Relaxed structures from a DFT study of these cases:
- 1,3-diisopropylimidazol-2-ylidene adsorbed on amorphous SiO2 with 4.1 OH per nm²
- the reaction O-H* + IiPr → O* and (IiPr·H)* (IiPr = 1,3-diisopropylimidazol-2-ylidene) on amorphous SiO2 with 4.1 OH per nm²

They can include metastable forms and reference structures, such as a clean host or a free molecule. Learned potentials proposed many of the starting structures, and made any amorphous part.

A slab (C9H28N2O60Si29), relaxed in r2SCAN+rVV10 with the first 34 atoms held:
128
Lattice="12.0481 0 0 -0.1842 12.0409 0 0 0 32.5" pbc="T T F"
H 6.495 8.504 6
H 1.397 2.37 6.221
H 5.891 4.253 6.189
H 11.44 11.547 6.236
O 0.269 11.591 6.618
O 0.771 2.226 6.933
O 8.161 3.645 7.092
H 10.633 4.226 7.212
Si 6.606 3.958 7.436
Si 6.571 8.685 7.449
Si 0.771 0.764 7.654
O 7.192 10.182 7.744
H 2.94 4.14 7.884
Si 9.444 3.98 8.027
O 5.941 2.668 8.148
O 7.549 7.546 8.092
O 5.076 8.57 8.086
O 2.237 0.405 8.21
O 6.488 5.182 8.481
O 9.145 0.083 8.704
O 11.695 0.874 8.784
O 9.067 5.368 8.81
O 3.884 10.753 8.875
O 9.703 2.679 8.951
Si 7.654 6.183 8.968
Si 7.948 10.878 9.001
Si 3.326 0.06 9.347
Si 10.2 1.178 9.301
Si 4.285 9.267 9.312
O 8.806 9.659 9.647
O 2.968 8.441 9.835
O 6.863 11.426 10.101
O 5.329 9.28 10.562
O 2.308 11.819 10.685
Si 3.02 4.296 9.329
O 3.025 5.89 9.467
O 4.471 1.163 9.66
Si 5.367 2.512 9.668
O 4.385 3.743 9.995
O 1.807 3.591 10.144
O 7.303 6.419 10.531
Si 2.847 7.023 10.573
O 6.526 2.614 10.811
O 10.346 1.088 10.899
Si 9.184 9.461 11.218
O 1.397 6.801 11.258
O 11.721 3.266 11.524
O 10.665 9.997 11.497
O 4.124 7.037 11.588
Si 1.283 3.317 11.653
O 8.988 7.946 11.705
Si 7.106 11.489 11.707
O 9.041 3.179 11.767
Si 10.448 2.358 11.909
Si 4.967 8.403 11.914
O 7.982 0.854 12.025
Si 7.616 2.424 12.001
Si 7.654 7.058 11.968
Si 1.996 0.293 12.131
O 8.158 10.342 12.11
O 1.955 1.932 12.221
O 0.31 11.818 12.33
O 6.402 7.973 12.507
O 1.651 4.589 12.623
Si 1.123 6.142 12.722
O 5.866 11.354 12.742
Si 11.439 10.582 12.785
O 3.991 9.27 12.863
O 7.931 5.991 13.138
O 11.671 6.221 13.294
O 0.307 9.35 13.283
O 2.731 11.622 13.27
O 10.725 1.822 13.396
H 4.482 3.75 13.446
O 7.129 2.735 13.51
H 4.176 5.473 13.695
O 1.957 7.155 13.709
O 10.404 11.211 13.887
Si 3.357 10.283 13.957
C 4.443 4.542 14.195
Si 1.158 8.453 14.332
Si 5.947 11.291 14.395
Si 10.327 0.68 14.467
H 7.964 10.315 14.502
H 5.447 4.635 14.614
Si 8.327 6.328 14.7
O 9.676 7.239 14.669
O 8.772 0.941 14.811
H 2.461 3.985 14.787
Si 7.418 1.856 14.875
Si 11.165 6.577 14.853
O 2.291 9.473 14.884
O 7.082 10.235 14.883
O 4.541 10.73 14.946
O 6.253 0.738 14.991
H 6.939 8.028 15.168
C 3.428 4.164 15.258
H 3.952 2.089 15.402
O 7.099 7.11 15.428
O 0.108 7.817 15.377
O 8.659 4.976 15.525
O 11.268 0.8 15.781
H 9.678 4.969 15.753
O 11.164 5.337 15.815
H 7.818 3.684 16.019
C 3.841 2.945 16.068
O 7.357 2.815 16.151
N 3.192 5.31 16.166
H 11.232 1.637 16.251
H 5.164 6.183 16.311
H 1.04 5.165 16.464
H 4.802 3.107 16.558
C 4.134 6.199 16.629
C 2.006 5.615 16.697
H 3.088 2.701 16.82
H 1.34 9.216 17.381
N 2.164 6.679 17.489
C 3.487 7.058 17.463
H 0.165 7.013 17.748
H 3.855 7.909 18.005
C 1.074 7.268 18.296
C 1.221 8.777 18.37
H 0.324 9.197 18.823
H 2.071 9.066 18.992
H 0.92 5.534 19.587
C 1.054 6.613 19.669
H 1.983 6.811 20.208
H 0.227 7.017 20.254
